Relaxed structures: Fm-3m LaMg3(110) on I41/a BaMoO4(112)

3 cells of LaMg3(110) on 2 of BaMoO4(112), with [001] along [11-1]; the film is strained by −0.2% and −0.3% in the plane and +0.2% along its normal. The learned potential PET-MAD placed the film on the substrate, for up to three pairs of terminations. DFT then relaxed up to 6 Å on each side of the interface, with the rest of the substrate held and the rest of the film rigid, and the same atoms of each slab alone.

The interface (24 Ba, 15 La, 45 Mg, 24 Mo and 96 O atoms), relaxed in r2SCAN+rVV10:
204
Lattice="7.4475 0 0 0 15.8058 0 0 0 46.08" pbc="T T F"
O 0.927 6.342 7.03
O 0.927 14.245 7.03
O 4.93 6.531 7.783
O 4.93 14.434 7.783
O 2.854 0.6 8.031
O 2.854 8.503 8.031
O 5.518 1.476 8.371
O 5.518 9.379 8.371
Mo 4.418 0.076 8.627
Mo 0.703 5.841 8.641
Mo 4.418 7.979 8.627
Mo 0.703 13.744 8.641
Ba 4.528 4.042 8.703
O 7.12 4.361 8.661
Ba 4.528 11.945 8.703
O 7.12 12.264 8.661
Ba 0.673 1.795 8.775
Ba 0.673 9.698 8.775
O 2.287 5.344 9.315
O 2.287 13.247 9.315
O 0.069 7.24 9.574
O 0.069 15.143 9.574
O 2.899 2.488 10.306
O 2.899 10.391 10.306
O 4.336 7.571 10.366
O 4.336 15.474 10.366
O 7.102 2.512 11.138
O 7.102 10.415 11.138
O 4.956 4.411 11.332
O 4.956 12.314 11.332
O 0.151 5.314 11.865
O 0.151 13.217 11.865
Mo 2.801 1.998 12.006
Mo 6.517 3.929 12.028
Ba 2.791 5.955 11.976
Ba 6.5 7.86 12.022
Mo 2.801 9.901 12.006
Mo 6.517 11.832 12.028
Ba 2.791 13.858 11.976
Ba 6.5 15.763 12.022
O 1.723 0.594 12.111
O 1.723 8.497 12.111
O 4.373 1.547 12.691
O 4.373 9.45 12.691
O 2.171 3.383 12.915
O 2.171 11.286 12.915
O 6.414 3.522 13.745
O 4.976 6.356 13.655
O 6.414 11.425 13.745
O 4.976 14.259 13.655
O 1.772 6.495 14.484
O 1.772 14.398 14.484
O 7.017 0.429 14.708
O 7.017 8.332 14.708
O 2.227 1.408 15.211
O 2.227 9.311 15.211
Mo 1.158 0 15.374
Ba 4.882 1.976 15.374
Ba 1.158 3.951 15.374
Mo 4.882 5.927 15.374
Mo 1.158 7.903 15.374
Ba 4.882 9.879 15.374
Ba 1.158 11.854 15.374
Mo 4.882 13.83 15.374
O 3.813 4.52 15.537
O 3.813 12.422 15.537
O 6.47 5.498 16.041
O 6.47 13.401 16.041
O 4.268 7.335 16.264
O 4.268 15.238 16.264
O 7.073 2.405 17.004
O 7.073 10.308 17.004
O 1.063 7.474 17.094
O 1.063 15.377 17.094
O 3.868 2.544 17.834
O 3.868 10.447 17.834
O 1.666 4.38 18.057
O 1.666 12.283 18.057
O 4.323 5.359 18.561
O 4.323 13.262 18.561
Ba 3.254 0 18.724
Mo 6.978 1.976 18.724
Mo 3.254 3.951 18.724
Ba 6.978 5.927 18.724
Ba 3.254 7.903 18.724
Mo 6.978 9.879 18.724
Mo 3.254 11.854 18.724
Ba 6.978 13.83 18.724
O 5.909 0.568 18.887
O 5.909 8.471 18.887
O 1.119 1.547 19.39
O 1.119 9.45 19.39
O 6.364 3.383 19.614
O 6.364 11.286 19.614
O 3.16 3.522 20.444
O 1.722 6.356 20.353
O 3.16 11.425 20.444
O 1.722 14.259 20.353
O 5.965 6.495 21.183
O 5.965 14.398 21.183
O 3.812 0.512 21.367
O 3.798 8.37 21.464
O 6.443 9.327 21.952
Mo 1.492 13.762 22.035
Ba 1.693 1.967 22.089
Ba 5.425 3.882 22.135
Mo 1.693 5.953 22.075
Mo 5.389 7.906 22.09
Ba 1.617 9.97 22.1
O 0.36 12.409 22.11
Mo 5.324 15.758 22.113
Ba 5.246 11.815 22.161
O 6.492 1.307 22.267
O 0.613 4.56 22.289
O 3.307 5.475 22.671
O 2.997 13.126 22.711
O 1.147 7.399 22.963
O 1.087 15.126 23.113
O 5.066 15.107 23.733
O 5.393 7.503 23.824
O 3.501 10.106 23.976
O 4.122 2.03 24.051
O 1.452 2.782 24.575
O 6.075 4.438 24.737
O 0.607 10.849 24.705
O 5.227 12.137 24.856
Ba 6.958 0.469 25.246
Ba 3.932 5.811 25.236
Ba 3.06 14.024 25.177
Mo 0.294 4.089 25.33
Ba 0.122 8.113 25.323
O 1.302 5.66 25.377
Mo 3.106 1.993 25.484
Mo 3.911 10.651 25.595
Mo 6.913 11.77 25.692
O 0.019 13.599 25.872
O 1.966 0.469 25.992
O 5.677 10.21 26.295
O 3.104 3.627 26.613
O 0.213 2.907 26.847
O 3.073 9.278 26.837
O 3.244 12.02 26.869
O 4.151 1.21 27.129
O 7.291 11.672 27.595
La 1.551 4.909 27.904
Mg 7.325 13.652 27.96
Mg 4.215 2.966 28.126
La 2.04 0.461 28.323
Mg 3.506 7.927 28.276
La 1.878 10.682 28.264
Mg 5.835 10.412 28.401
Mg 3.771 13.201 28.464
Mg 5.296 0.196 28.58
Mg 7.062 2.653 28.67
Mg 5.531 5.634 28.771
Mg 0.138 7.826 28.868
Mg 3.357 5.628 30.904
Mg 3.667 10.937 31.05
Mg 1.776 13.505 31.046
Mg 7.426 0.414 31.05
Mg 1.791 2.926 31.077
Mg 0.049 5.614 31.071
La 5.551 13.542 31.08
Mg 3.633 0.333 31.214
La 5.412 3.039 31.19
La 5.429 8.233 31.162
Mg 7.397 10.788 31.164
Mg 1.857 8.309 31.26
La 1.784 0.333 33.778
Mg 5.508 0.333 33.778
Mg 3.646 2.967 33.778
Mg 7.37 2.967 33.778
La 1.784 5.601 33.778
Mg 5.508 5.601 33.778
Mg 3.646 8.236 33.778
Mg 7.37 8.236 33.778
La 1.784 10.87 33.778
Mg 5.508 10.87 33.778
Mg 3.646 13.504 33.778
Mg 7.37 13.504 33.778
Mg 3.621 0.334 36.356
Mg 7.393 0.333 36.353
Mg 1.783 2.964 36.428
La 5.504 2.968 36.44
Mg 3.621 5.602 36.356
Mg 7.393 5.601 36.353
Mg 1.783 8.233 36.428
La 5.504 8.237 36.44
Mg 3.621 10.871 36.356
Mg 7.393 10.87 36.353
Mg 1.783 13.501 36.428
La 5.504 13.506 36.44
Mg 5.503 0.333 38.793
Mg 5.503 5.601 38.793
Mg 5.503 10.87 38.793
La 1.781 0.332 38.974
La 1.781 5.6 38.974
La 1.781 10.869 38.974
Mg 3.736 2.967 39.13
Mg 7.274 2.968 39.133
Mg 3.736 8.236 39.13
Mg 7.274 8.237 39.133
Mg 3.736 13.505 39.13
Mg 7.274 13.506 39.133

The strained slab of Fm-3m LaMg3(110) alone (15 La and 45 Mg atoms), relaxed in r2SCAN+rVV10:
60
Lattice="7.4475 0 0 0 15.8058 0 0 0 24" pbc="T T F"
Mg 3.773 2.997 6.582
Mg 7.289 2.998 6.576
Mg 3.772 8.265 6.58
Mg 7.294 8.265 6.58
Mg 3.771 13.534 6.58
Mg 7.293 13.533 6.578
La 1.808 0.363 6.72
La 1.809 5.63 6.718
La 1.809 10.899 6.722
Mg 5.534 0.362 6.952
Mg 5.534 5.632 6.954
Mg 5.533 10.899 6.954
Mg 1.809 2.996 9.322
La 5.535 2.997 9.315
Mg 1.81 8.265 9.323
La 5.534 8.265 9.313
Mg 1.809 13.532 9.323
La 5.534 13.532 9.312
Mg 3.643 0.362 9.4
Mg 7.424 0.36 9.403
Mg 3.642 5.63 9.399
Mg 7.425 5.632 9.402
Mg 3.643 10.899 9.401
Mg 7.424 10.898 9.402
La 1.811 0.359 12.009
Mg 5.535 0.359 12.009
Mg 3.673 2.993 12.009
Mg 7.397 2.993 12.009
La 1.811 5.628 12.009
Mg 5.535 5.628 12.009
Mg 3.673 8.262 12.009
Mg 7.397 8.262 12.009
La 1.811 10.896 12.009
Mg 5.535 10.896 12.009
Mg 3.673 13.53 12.009
Mg 7.397 13.53 12.009
Mg 3.649 0.36 14.587
Mg 7.42 0.359 14.584
Mg 3.649 5.629 14.587
Mg 7.42 5.628 14.584
Mg 3.649 10.897 14.587
Mg 7.42 10.896 14.584
Mg 1.811 2.99 14.659
La 5.531 2.995 14.671
Mg 1.811 8.259 14.659
La 5.531 8.263 14.671
Mg 1.811 13.527 14.659
La 5.531 13.532 14.671
Mg 5.53 0.359 17.024
Mg 5.53 5.628 17.024
Mg 5.53 10.896 17.024
La 1.808 0.358 17.205
La 1.808 5.627 17.205
La 1.808 10.895 17.205
Mg 3.764 2.994 17.361
Mg 7.302 2.995 17.364
Mg 3.764 8.262 17.361
Mg 7.302 8.263 17.364
Mg 3.764 13.531 17.361
Mg 7.302 13.532 17.364
